Relaxed structures: Fm-3m K2PtCl6(100) on P-421m BaS3(001)

1 cell of K2PtCl6(100) on 1 of BaS3(001), with [01-1] along [100]; the film is strained by +0.5% and +0.5% in the plane and −0.4% along its normal. The learned potential PET-MAD placed the film on the substrate, for up to three pairs of terminations. DFT then relaxed up to 6 Å on each side of the interface, with the rest of the substrate held and the rest of the film rigid, and the same atoms of each slab alone.

The interface (10 Ba, 24 Cl, 8 K, 4 Pt and 30 S atoms), relaxed in r2SCAN+rVV10:
76
Lattice="6.8689 0 0 0 6.8689 0 0 0 56" pbc="T T F"
S 5.651 2.229 7.413
S 1.2 4.654 7.425
S 6.857 3.437 8.589
Ba 6.864 0.014 9.28
Ba 3.431 3.442 9.278
S 3.437 0.001 10.149
S 4.675 5.627 11.248
S 2.197 1.24 11.251
S 5.623 2.189 11.514
S 1.236 4.675 11.51
S 6.867 3.432 12.629
Ba 0 0 13.489
Ba 3.434 3.434 13.489
S 3.434 0 14.353
S 2.204 1.231 15.475
S 4.665 5.638 15.475
S 5.638 2.204 15.666
S 1.231 4.665 15.666
S 0 3.434 16.789
Ba 0 0 17.653
Ba 3.434 3.434 17.653
S 3.434 0 18.517
S 2.204 1.231 19.639
S 4.665 5.638 19.639
S 5.638 2.204 19.83
S 1.231 4.665 19.83
S 0 3.434 20.953
Ba 0 0 21.817
Ba 3.434 3.434 21.817
S 3.433 6.867 22.655
S 2.19 1.234 23.774
S 4.681 5.633 23.771
S 5.651 2.169 24.053
S 1.215 4.697 24.066
S 6.865 3.429 25.165
Ba 3.441 3.437 25.928
Ba 0.004 0.009 26.134
S 3.446 6.865 26.668
S 2.273 1.245 27.853
S 4.62 5.619 27.857
Cl 6.865 3.404 29.328
K 3.479 3.407 29.964
Cl 1.656 1.745 31.739
Pt 0.024 3.408 31.697
Cl 1.651 5.077 31.721
Cl 5.266 1.74 31.765
Cl 5.262 5.071 31.772
Cl 0.05 3.41 34.013
K 0.034 6.841 34.078
K 3.467 3.408 34.169
Cl 3.455 6.846 34.214
Cl 1.756 1.566 36.54
Cl 5.052 1.675 36.542
Cl 1.864 5.138 36.535
Cl 5.164 5.248 36.531
Pt 3.459 6.841 36.537
K 3.458 3.407 38.941
K 0.024 6.841 38.946
Cl 3.459 6.836 38.864
Cl 0.024 3.409 39.024
Cl 5.299 1.704 41.348
Cl 1.729 1.814 41.345
Pt 0.025 3.406 41.351
Cl 5.191 5 41.354
Cl 1.617 5.109 41.356
Cl 0.022 3.403 43.683
K 0.024 6.847 43.715
K 3.459 3.41 43.806
Cl 3.467 6.853 43.888
Cl 1.802 1.614 46.179
Cl 5.09 1.647 46.195
Cl 1.831 5.174 46.173
Cl 5.122 5.203 46.168
Pt 3.462 6.843 46.213
K 0.031 6.831 48.097
Cl 3.46 6.834 48.565

The strained slab of Fm-3m K2PtCl6(100) alone (24 Cl, 8 K and 4 Pt atoms), relaxed in r2SCAN+rVV10:
36
Lattice="6.8689 0 0 0 6.8689 0 0 0 33.6" pbc="T T F"
Cl 0.015 3.442 7.198
K 3.467 3.418 7.661
Pt 0.025 3.407 9.539
Cl 1.672 1.758 9.553
Cl 5.249 1.756 9.566
Cl 1.673 5.056 9.59
Cl 5.246 5.054 9.604
Cl 0.035 3.378 11.865
K 0.028 6.839 11.931
K 3.461 3.401 12.02
Cl 3.459 6.849 12.07
Cl 1.758 1.566 14.399
Cl 5.053 1.675 14.401
Cl 1.866 5.138 14.394
Cl 5.165 5.248 14.39
Pt 3.46 6.84 14.396
Cl 3.46 6.835 16.722
K 3.459 3.406 16.8
K 0.026 6.84 16.805
Cl 0.025 3.409 16.883
Cl 5.3 1.703 19.207
Cl 1.73 1.814 19.203
Pt 0.026 3.406 19.21
Cl 5.192 5 19.213
Cl 1.619 5.109 19.215
Cl 0.024 3.403 21.542
K 0.025 6.847 21.574
K 3.46 3.41 21.665
Cl 3.469 6.853 21.747
Cl 1.803 1.614 24.038
Cl 1.833 5.174 24.032
Cl 5.123 5.203 24.027
Cl 5.091 1.647 24.054
Pt 3.463 6.843 24.072
K 0.032 6.83 25.956
Cl 3.461 6.834 26.424
